Relaxed surfaces of YBaTiAlO6 (Pc)

Miller indices refer to the conventional cell with roughly a = 7.8 Å, b = 5.4 Å, c = 5.4 Å, beta = 90.2°. A slab's termination, or an adsorbate's site, needn't be the most stable one. Unless it was free, the lattice is the bulk crystal's, which may come from another functional.

A (100) slab (4 Al, 4 Ba, 24 O, 4 Ti and 4 Y atoms), relaxed in r2SCAN with the first 18 atoms held:
40
Lattice="5.4481 0 0 0 5.4523 0 0 0 29.2631" pbc="T T F"
Y 4.165 0.177 11.602
Y 1.283 2.903 11.602
O 4.348 2.649 11.754
O 1.1 5.375 11.754
O 2.466 1.611 13.374
O 2.982 4.337 13.374
Ti 1.349 0.067 13.634
O 5.187 1.09 13.638
Ti 4.099 2.793 13.634
O 0.261 3.816 13.638
O 1.448 0.003 15.626
O 4 2.729 15.626
Ba 1.351 2.723 15.722
Ba 4.097 5.449 15.722
Al 1.361 0.012 17.62
Al 4.087 2.738 17.62
O 0.038 1.378 17.652
O 5.41 4.104 17.652
O 1.479 0.034 8.012
Ba 4.109 0.047 7.959
Ba 1.339 2.773 7.959
O 3.969 2.76 8.012
Al 1.372 0.058 9.856
Al 4.076 2.784 9.856
O 0.053 1.437 9.958
O 5.396 4.163 9.958
O 2.747 1.375 10.208
O 2.701 4.101 10.208
O 2.726 1.361 17.994
O 2.722 4.087 17.994
Y 4.091 0.102 19.368
Y 1.357 2.829 19.368
O 4.458 2.604 19.516
O 0.99 5.33 19.516
O 2.535 1.432 21.035
O 2.913 4.158 21.035
Ti 1.278 0.028 21.267
Ti 4.17 2.755 21.267
O 5.212 1.031 21.552
O 0.236 3.757 21.552

A (111) slab (6 Al, 6 Ba, 36 O, 6 Ti and 6 Y atoms), relaxed in r2SCAN with the first 23 atoms held:
60
Lattice="7.7077 0 0 3.8216 8.6466 0 0 0 26.1159" pbc="T T F"
Ba 0.988 0.487 11.343
Ba 4.858 0.494 11.329
O 6.508 4.666 11.395
O 4.812 6.578 11.786
O 6.816 2.221 12.19
Ti 2.95 6.388 12.156
Ti 6.786 6.38 12.172
O 2.892 2.41 12.297
O 8.668 6.012 12.325
Y 5.004 3.693 12.993
O 6.811 8.211 12.964
Y 8.746 3.643 13.093
O 10.543 8.156 13.073
O 3.253 5.311 13.72
O 6.371 5.547 13.838
Al 2.934 1.316 13.92
Al 6.789 1.316 13.919
O 0.983 1.331 13.96
O 4.848 1.557 13.994
O 6.882 3.102 14.507
O 2.657 2.936 14.838
Ba 4.828 7.41 14.773
Ba 8.666 7.403 14.787
O 7.366 8.622 7.333
Ba 4.664 2.316 7.754
O 9.57 6.776 7.877
O 4.785 7.455 8.634
Ti 10.642 7.87 8.718
Ti 6.523 8.28 8.756
O 3.062 4.092 8.853
O 6.718 4.198 8.911
O 6.508 0.993 9.084
Y 8.815 5.287 9.39
O 2.838 1.283 9.617
Y 4.887 5.283 9.777
O 7.182 7.056 10.069
Al 6.805 3.142 10.44
O 10.273 7.169 10.364
O 4.879 2.977 10.479
Al 2.904 3.064 10.453
O 8.681 3.243 10.584
O 3.099 4.757 11.224
O 8.624 4.869 15.297
O 3.011 0.43 15.553
O 6.692 0.702 15.675
Ti 6.803 4.492 15.721
Ti 2.98 4.66 15.74
O 4.833 4.235 15.822
Y 1.251 2.169 16.497
O 2.944 6.521 16.459
Y 4.764 1.858 16.554
O 6.828 6.668 16.905
Al 10.732 8.224 17.049
O 7.158 3.458 17.163
Al 6.487 8.389 17.218
O 2.414 3.944 17.283
O 4.705 8.601 17.368
O 3.057 1.357 17.825
O 9.202 8.509 17.783
Ba 8.724 5.807 18.277

A (20-1) slab (8 Al, 8 Ba, 48 O, 8 Ti and 8 Y atoms), relaxed in r2SCAN with the first 27 atoms held:
80
Lattice="5.4481 0 0 0 13.3301 0 0 0 28.3838" pbc="T T F"
O 1.448 6.616 11.914
Ti 4.099 9.94 11.994
Y 4.165 13.249 12.134
O 2.705 2.008 12.438
O 5.41 2.1 12.64
O 0.261 9.104 12.584
O 2.982 8.832 13.101
Ba 1.351 4.343 13.412
O 4.348 11.146 13.443
Al 1.361 1.01 13.454
O 4 4.394 13.494
Ti 1.349 7.718 13.574
Y 1.283 11.028 13.714
O 2.744 13.117 14.018
O 5.187 6.883 14.164
O 0.038 13.208 14.22
O 2.466 6.611 14.681
Ba 4.097 2.122 14.992
O 1.1 8.925 15.023
Al 4.087 12.118 15.034
O 1.448 2.173 15.074
Ti 4.099 5.497 15.154
Y 4.165 8.806 15.293
O 2.705 10.895 15.598
O 0.261 4.661 15.744
O 5.41 10.986 15.8
O 2.982 4.389 16.261
O 4.276 8.531 7.721
O 3.812 2.289 7.845
Ba 4.184 10.802 8.263
Al 4.083 7.39 8.946
O 1.564 11.012 8.912
Ti 4.177 1.016 8.993
O 1.011 3.791 8.961
Y 4.28 4.156 9.019
O 0.37 0.253 9.179
O 2.776 6.228 9.268
O 5.423 6.31 9.399
O 2.944 0.005 9.959
Al 1.385 5.227 10.044
Ba 1.318 8.668 10.051
Ti 1.346 12.105 10.315
O 4.407 2.192 10.356
O 3.975 8.687 10.401
Y 1.288 2.185 10.539
O 2.76 4.144 10.915
O 5.069 11.305 10.876
O 0.01 4.309 11.192
O 2.406 11.024 11.6
Ba 4.091 6.489 11.828
O 1.015 0.004 11.885
Al 4.091 3.226 11.899
Ba 1.332 13.219 16.527
Ti 1.322 3.309 16.579
Y 1.279 6.881 16.632
Al 1.395 9.908 16.597
O 4.396 6.651 16.715
O 3.949 13.285 16.783
O 2.773 8.674 17.075
O 0.088 2.045 17.346
O 0.136 8.733 17.457
O 2.689 2.414 17.771
O 0.737 4.29 18.183
O 1.484 11.049 18.247
Al 4.028 7.652 18.311
Ba 4.141 10.891 18.272
Ti 4.087 1.147 18.387
Y 3.918 4.456 18.487
O 2.511 6.434 18.573
O 5.225 6.392 19.318
O 5.36 13.31 19.258
Al 1.266 5.476 19.379
O 2.617 0.356 19.461
Y 1.272 2.382 19.54
O 4.533 2.556 19.625
O 3.812 8.804 19.639
Ti 1.383 12.286 19.659
Ba 1.284 8.816 20.135
O 2.175 4.266 20.244
O 1.278 11.266 21.019
